Relaxed structures: MgCd7O8

In MgCd7O8, one Cd atom in 21 (site 2 of 3) was replaced by Cu, Zn or Au. All runs used one cell of 48 atoms, in which the atoms and the lattice relaxed.

Cu substituting for Cd (site 2 of 3) in MgCd7O8 (P3m1), 1 in 21, spin-polarized, relaxed in r2SCAN:
48
Lattice="7.0852 0.0424 5.569 -3.5552 6.1888 5.631 -3.6051 -6.1906 5.6016" pbc="T T T"
Cd -0.051 -2 2.84
O 3.502 0.051 3.399
O -1.778 3.092 3.455
O -0.011 0.033 3.616
O -1.702 -3.152 3.689
Mg -0.074 0.013 5.578
Cd 3.499 0.036 5.613
Cu -1.712 -3.145 5.686
Cd 1.67 -3.059 5.656
Cd -3.552 -0.062 5.729
Cd -1.826 3.108 5.664
Cd 1.81 3.083 5.707
O -2.021 -5.034 6.093
O -0.234 -1.932 6.107
O -3.368 -2.21 6.244
O 1.576 0.932 6.22
O -1.678 0.986 6.221
O 5.402 1.002 6.17
O -0.013 4.194 6.23
O 3.515 -2.059 6.278
O -3.578 4.334 6.253
Cd -1.915 -5.127 8.338
Cd -0.077 -1.991 8.359
Cd -1.771 1.046 8.436
Cd 1.709 0.994 8.431
Cd 5.296 1.06 8.383
Cd -0.023 4.153 8.434
Cd -3.558 -2.091 8.457
Cd 3.599 -2.077 8.491
O 1.719 -3.051 8.995
O -3.597 0.007 9.01
O 1.786 3.093 9.023
O -1.766 -3.113 9.115
O 3.532 0.011 9.086
O -1.813 3.116 9.083
O -0.044 -0.004 9.246
Mg 3.449 -6.099 11.165
Cd 1.773 -3.054 11.215
Mg -0.051 0.022 11.208
Cd -3.648 0.096 11.218
Cd 1.777 3.105 11.226
O -0.008 -1.882 11.798
O -1.707 0.983 11.792
O 1.611 0.969 11.812
Cd -0.066 -1.959 14.006
Cd -1.835 1.05 14.008
Cd 1.651 1.079 14.03
O -0.088 0.047 14.84

Cu substituting for Cd (site 2 of 3) in MgCd7O8 (P3m1), 1 in 21, spin-polarized, relaxed in PBEsol:
48
Lattice="7.0465 0.0461 5.5739 -3.5365 6.158 5.6413 -3.5906 -6.1595 5.6087" pbc="T T T"
Cd -0.052 -1.993 2.835
O 3.483 0.055 3.411
O -1.768 3.075 3.47
O -0.006 0.033 3.612
O -1.695 -3.135 3.705
Mg -0.072 0.017 5.581
Cd 3.478 0.04 5.613
Cu -1.708 -3.128 5.682
Cd 1.655 -3.043 5.653
Cd -3.536 -0.063 5.73
Cd -1.818 3.094 5.669
Cd 1.798 3.076 5.706
O -2.01 -5.006 6.107
O -0.231 -1.926 6.122
O 1.575 0.942 6.233
O -1.679 0.985 6.236
O 5.364 1.004 6.185
O -3.35 -2.201 6.261
O 3.489 -2.044 6.291
O -0.016 4.178 6.25
O -3.564 4.299 6.271
Cd -1.905 -5.093 8.339
Cd -0.079 -1.984 8.359
Cd -1.765 1.04 8.438
Cd 1.7 0.994 8.432
Cd 5.266 1.059 8.385
Cd -0.026 4.135 8.444
Cd -3.549 -2.076 8.461
Cd 3.575 -2.063 8.492
O 1.708 -3.034 9.019
O -3.58 0.009 9.035
O 1.772 3.08 9.048
O -1.764 -3.091 9.13
O 3.512 0.013 9.104
O -1.805 3.099 9.102
O -0.044 -0.004 9.251
Mg 3.423 -6.069 11.175
Cd 1.759 -3.035 11.226
Mg -0.054 0.025 11.22
Cd -3.635 0.1 11.232
Cd 1.76 3.091 11.24
O -0.013 -1.879 11.821
O -1.71 0.985 11.818
O 1.607 0.97 11.838
Cd -0.074 -1.952 14.018
Cd -1.829 1.049 14.021
Cd 1.641 1.079 14.042
O -0.089 0.047 14.854

Zn substituting for Cd (site 2 of 3) in MgCd7O8 (P3m1), 1 in 21, relaxed in r2SCAN:
48
Lattice="7.136 -0.0187 5.6055 -3.5934 6.1762 5.6171 -3.5566 -6.1498 5.6115" pbc="T T T"
Cd -0.019 -2.02 2.845
Cd -1.746 1.012 2.825
O 3.543 0.03 3.451
O -1.8 3.092 3.454
O -1.758 -3.084 3.627
O 0.01 0.008 3.64
Mg -3.536 -6.09 5.625
Zn -1.774 -3.078 5.615
Mg -0.04 -0.044 5.603
Cd 1.714 -3.094 5.679
Cd -3.562 -0.005 5.691
Cd 3.553 0.02 5.659
Cd -1.823 3.087 5.662
Cd 1.788 3.051 5.706
O -1.898 -5.018 6.151
O -3.413 -2.142 6.197
O -0.162 -1.992 6.152
O 1.609 0.897 6.234
O 5.484 0.938 6.217
O -1.648 0.957 6.22
O -3.574 4.322 6.244
O 3.562 -2.083 6.279
O -0.018 4.151 6.27
Cd -1.824 -5.122 8.378
Cd -3.536 -2.062 8.413
Cd -0.035 -2.024 8.38
Cd -1.734 1.008 8.436
Cd 1.737 0.982 8.443
Cd 3.6 -2.079 8.49
Cd -0.029 4.119 8.472
O 1.751 -3.083 9.033
O -3.584 0.023 9.029
O -1.768 -3.088 9.126
O 3.567 0.011 9.086
O -1.831 3.078 9.086
O 1.788 3.072 9.056
O -0.008 -0.026 9.266
Cd 1.801 -3.086 11.245
Mg -0.001 -0.006 11.229
Cd -3.608 0.089 11.243
Cd 1.8 3.082 11.259
O 0.032 -1.906 11.836
O -1.65 0.945 11.822
O 1.656 0.944 11.841
Cd 0.01 -1.985 14.047
Cd -1.761 1.006 14.034
Cd 1.729 1.04 14.061
O -0.014 0.023 14.888

Zn substituting for Cd (site 2 of 3) in MgCd7O8 (P3m1), 1 in 21, relaxed in PBEsol:
48
Lattice="7.1036 -0.0161 5.6047 -3.5742 6.149 5.6154 -3.5421 -6.1256 5.6101" pbc="T T T"
Cd -0.021 -2.015 2.837
Cd -1.74 1.008 2.818
O 3.528 0.028 3.456
O -1.789 3.078 3.459
O -1.753 -3.071 3.633
O 0.011 0.008 3.63
Mg -3.52 -6.069 5.622
Zn -1.763 -3.068 5.617
Mg -0.038 -0.043 5.599
Cd 1.707 -3.081 5.674
Cd -3.547 -0.006 5.685
Cd 3.539 0.02 5.655
Cd 1.782 3.04 5.696
Cd -1.814 3.072 5.658
O -1.885 -4.996 6.156
O -3.399 -2.133 6.203
O -0.16 -1.99 6.156
O 1.611 0.902 6.233
O 5.452 0.94 6.22
O -1.648 0.956 6.222
O -3.557 4.291 6.246
O 3.544 -2.072 6.285
O -0.015 4.132 6.273
Cd -1.814 -5.101 8.372
Cd -3.522 -2.052 8.41
Cd -0.032 -2.016 8.373
Cd -1.73 1.004 8.428
Cd 1.732 0.981 8.432
Cd 3.583 -2.069 8.486
Cd -0.026 4.101 8.467
O 1.745 -3.069 9.041
O -3.567 0.021 9.038
O -1.761 -3.074 9.124
O 3.551 0.01 9.089
O -1.819 3.065 9.089
O 1.779 3.06 9.062
O -0.007 -0.025 9.255
Cd 1.793 -3.072 11.243
Mg 0 -0.005 11.225
Cd -3.59 0.086 11.241
Cd 1.793 3.068 11.256
O 0.03 -1.906 11.836
O -1.65 0.946 11.825
O 1.657 0.944 11.844
Cd 0.008 -1.98 14.037
Cd -1.754 1.003 14.027
Cd 1.724 1.038 14.053
O -0.012 0.021 14.876

Au substituting for Cd (site 2 of 3) in MgCd7O8 (P3m1), 1 in 21, spin-polarized, relaxed in r2SCAN:
48
Lattice="7.1531 0.0859 5.5567 -3.4945 6.2399 5.5471 -3.6457 -6.3294 5.5498" pbc="T T T"
Cd -0.037 -1.968 2.767
Cd -1.78 1.027 2.784
Cd 1.714 1.097 2.808
O 3.547 0.094 3.376
O -1.701 3.115 3.379
O -0.001 0.039 3.601
Cd 1.655 -3.163 5.595
Cd -3.494 -0.114 5.587
Mg -0.026 0.097 5.56
Cd 3.521 0.102 5.613
Cd -1.74 3.153 5.625
Cd 1.885 3.154 5.758
Au -1.388 -3.391 5.932
O 3.435 -2.028 6.027
O -2.107 -5.297 6.073
O -3.347 -2.286 6.137
O -0.119 -1.807 6.129
O -1.683 1.004 6.134
O 5.444 1.066 6.116
O -3.478 4.398 6.06
O 1.605 1.012 6.23
O 0.053 4.222 6.297
Cd 3.536 -2.06 8.289
Cd 1.716 -5.193 8.355
Cd -3.535 -2.166 8.376
Cd -0.064 -2.034 8.413
Cd -1.787 1.029 8.355
Cd 3.613 4.273 8.44
Cd 1.728 1.042 8.472
Cd 0.061 4.185 8.539
O 3.602 0.01 8.93
O -1.796 3.116 8.939
O 1.751 -3.097 8.96
O -3.562 -0.083 8.974
O -1.769 -3.194 9.103
O 1.886 3.123 9.082
O -0.047 -0.013 9.167
Mg 3.426 -6.213 11.051
Mg 0.007 -0.044 11.134
Cd 1.828 -3.116 11.179
Cd -3.575 -0.043 11.189
Cd 1.883 3.101 11.348
O 1.712 0.83 11.621
O 0.036 -1.955 11.743
O -1.654 0.943 11.687
O 1.889 3.115 13.706
Cd 1.761 0.992 13.881
O -0.016 0.019 14.647

Au substituting for Cd (site 2 of 3) in MgCd7O8 (P3m1), 1 in 21, spin-polarized, relaxed in PBEsol:
48
Lattice="7.115 0.0732 5.5769 -3.4874 6.2035 5.5684 -3.6157 -6.2789 5.5701" pbc="T T T"
Cd -0.025 -1.958 2.769
Cd 1.712 1.086 2.804
O 3.527 0.085 3.401
O -1.705 3.096 3.401
O 0 0.04 3.606
Cd 1.632 -3.15 5.608
Cd -3.474 -0.123 5.606
Mg -0.025 0.111 5.572
Cd 3.497 0.091 5.623
Cd -1.742 3.138 5.629
Cd 1.866 3.14 5.754
Au -1.353 -3.371 5.971
O -2.083 -5.256 6.101
O 3.405 -2.027 6.069
O 5.402 1.05 6.15
O -3.471 4.36 6.097
O -3.303 -2.278 6.169
O -0.111 -1.788 6.166
O -1.683 1.006 6.164
O 1.607 1.017 6.259
O 0.044 4.198 6.321
Cd 3.507 -2.045 8.315
Cd 1.716 -5.159 8.378
Cd -3.522 -2.139 8.387
Cd -0.053 -2.02 8.438
Cd -1.774 1.024 8.371
Cd 5.342 1.093 8.36
Cd 1.726 1.043 8.487
Cd 0.054 4.154 8.549
Cd 3.58 4.228 8.454
O 1.742 -3.081 9.016
O -3.541 -0.072 9.019
O 3.579 0.007 8.981
O -1.792 3.097 8.986
O -1.764 -3.161 9.129
O 1.86 3.105 9.142
O -0.042 -0.005 9.198
Mg 3.409 -6.18 11.086
Cd 1.836 -3.094 11.223
Cd -3.556 -0.025 11.221
Mg 0.013 -0.042 11.172
Cd 1.857 3.076 11.395
O 1.717 0.827 11.681
O -1.646 0.941 11.746
O 0.043 -1.951 11.794
O 1.862 3.095 13.755
Cd 1.754 0.975 13.927
O -0.018 0.014 14.698
